Relaxed point defects in BeNi (Pm-3m)

Each is one defect in a periodic cell, named by the atoms that it adds and removes. Nearby atoms may have rearranged, and its site needn't be the most stable one. Unless it was free, the lattice is the bulk crystal's, which may come from another functional.

One Ni vacancy (Be35Ni34), relaxed in r2SCAN:
69
Lattice="0 -5.1769 -7.7654 5.1769 -7.7654 0 -7.7654 0 5.1769" pbc="T T T"
Ni 3.817 -11.658 -6.467
Ni 1.295 -9.098 -6.454
Ni 1.298 -6.537 -6.461
Be 0.086 -5.097 -5.252
Be -0.015 -10.361 -5.181
Be 2.572 -10.373 -5.165
Be -0.002 -7.785 -5.164
Be 2.594 -7.794 -5.178
Be -2.617 -5.176 -5.172
Ni -1.304 -11.652 -3.948
Ni 1.266 -11.651 -3.86
Ni -1.301 -9.08 -3.861
Ni 1.284 -9.075 -3.867
Ni 3.894 -9.071 -3.894
Ni -3.894 -6.46 -3.871
Ni -1.284 -6.456 -3.899
Ni 1.301 -6.451 -3.905
Ni -1.266 -3.88 -3.905
Be 2.617 -10.355 -2.594
Be -5.165 -7.782 -2.569
Be 2.592 -7.769 -2.592
Be -2.594 -7.737 -2.588
Be 0.002 -7.745 -2.601
Be -2.572 -5.158 -2.601
Be 0.015 -5.17 -2.584
Be 0.019 -2.576 -2.572
Be -2.513 -10.439 -2.508
Be -0.086 -10.434 -2.513
Be -7.685 -5.102 -2.503
Be -5.258 -5.095 -2.507
Ni -3.86 -9.088 -1.291
Ni 1.274 -9.082 -1.301
Ni -1.298 -8.994 -1.304
Ni 3.898 -9.044 -1.284
Ni 1.298 -6.475 -1.298
Ni -3.905 -6.443 -1.297
Ni -1.295 -6.433 -1.312
Ni -3.817 -3.873 -1.298
Ni -1.256 -3.865 -1.295
Ni 1.312 -3.881 -1.256
Be -2.507 -10.435 -0.081
Be -5.252 -5.091 -0.08
Be -5.257 -2.664 -0.086
Be -0.007 -7.761 -0.015
Be 2.568 -7.778 -0.002
Be -2.601 -7.748 -0.019
Be -2.584 -5.162 -0.007
Be 0 -5.177 0
Be 2.584 -5.192 0.007
Be -2.568 -2.576 0.002
Be 0.007 -2.593 0.015
Ni -1.297 -9.082 1.266
Ni -3.899 -6.461 1.279
Ni -1.312 -6.472 1.256
Ni 1.256 -6.489 1.295
Ni -3.905 -3.876 1.274
Ni -1.298 -3.879 1.298
Ni -3.898 -1.31 1.284
Ni -1.274 -1.272 1.301
Ni -6.461 -3.879 1.36
Be -2.588 -7.771 2.56
Be -0.019 -7.777 2.572
Be -5.164 -5.179 2.609
Be -2.601 -5.175 2.568
Be -5.178 -2.583 2.617
Be -2.592 -2.585 2.592
Ni -3.861 -6.478 3.903
Ni -3.867 -3.893 3.898
Ni -6.468 -1.272 3.911

One Be vacancy (Be34Ni35), relaxed in r2SCAN:
69
Lattice="0 -5.1769 -7.7654 5.1769 -7.7654 0 -7.7654 0 5.1769" pbc="T T T"
Ni 3.906 -11.671 -6.495
Ni 1.294 -9.072 -6.468
Ni 1.273 -6.446 -6.494
Be -0.019 -10.375 -5.156
Be 2.61 -10.376 -5.199
Be 0.006 -7.754 -5.187
Be 2.568 -7.747 -5.198
Be -2.575 -5.178 -5.191
Be 0.005 -5.174 -5.158
Ni -1.319 -11.671 -3.861
Ni 1.307 -11.645 -3.882
Ni -1.295 -9.054 -3.887
Ni 1.3 -9.065 -3.888
Ni 3.88 -9.059 -3.895
Ni -3.876 -6.467 -3.885
Ni -1.29 -6.468 -3.88
Ni 1.299 -6.47 -3.877
Ni -1.29 -3.88 -3.876
Be -0.011 -10.364 -2.594
Be -2.592 -10.335 -2.593
Be 2.61 -10.333 -2.57
Be -5.191 -7.752 -2.588
Be -2.587 -7.761 -2.591
Be 0.004 -7.77 -2.593
Be 2.598 -7.771 -2.577
Be -5.158 -5.172 -2.592
Be -2.585 -5.174 -2.587
Be 0.003 -5.178 -2.585
Be -0.001 -2.574 -2.575
Ni -3.885 -9.053 -1.299
Ni -1.298 -9.057 -1.298
Ni 1.288 -9.064 -1.293
Ni 3.905 -9.038 -1.269
Ni -3.88 -6.467 -1.298
Ni -1.294 -6.471 -1.294
Ni 1.292 -6.475 -1.291
Ni -6.494 -3.904 -1.319
Ni -3.877 -3.878 -1.295
Ni -1.291 -3.885 -1.29
Ni 1.297 -3.889 -1.29
Be -2.588 -10.368 -0.013
Be -2.591 -7.764 -0.004
Be -0.004 -7.768 -0.001
Be 2.57 -7.77 0.003
Be -5.187 -5.171 -0.011
Be -2.593 -5.173 0.004
Be -0.001 -5.181 0.003
Be 2.603 -5.19 -0.001
Be -5.198 -2.609 -0.019
Be -2.577 -2.579 0.006
Be 0.003 -2.607 0.005
Ni -1.299 -9.062 1.288
Ni -3.887 -6.472 1.288
Ni -1.298 -6.475 1.292
Ni 1.288 -6.476 1.297
Ni -6.468 -3.883 1.307
Ni -3.888 -3.877 1.3
Ni -1.293 -3.889 1.299
Ni -3.895 -1.297 1.294
Ni -1.269 -1.271 1.273
Be -2.593 -7.769 2.57
Be -0.013 -7.764 2.603
Be -5.156 -5.196 2.61
Be -2.594 -5.188 2.598
Be -5.199 -2.567 2.61
Be -2.57 -2.567 2.568
Ni -3.861 -6.496 3.905
Ni -3.882 -3.87 3.88
Ni -6.495 -1.271 3.906
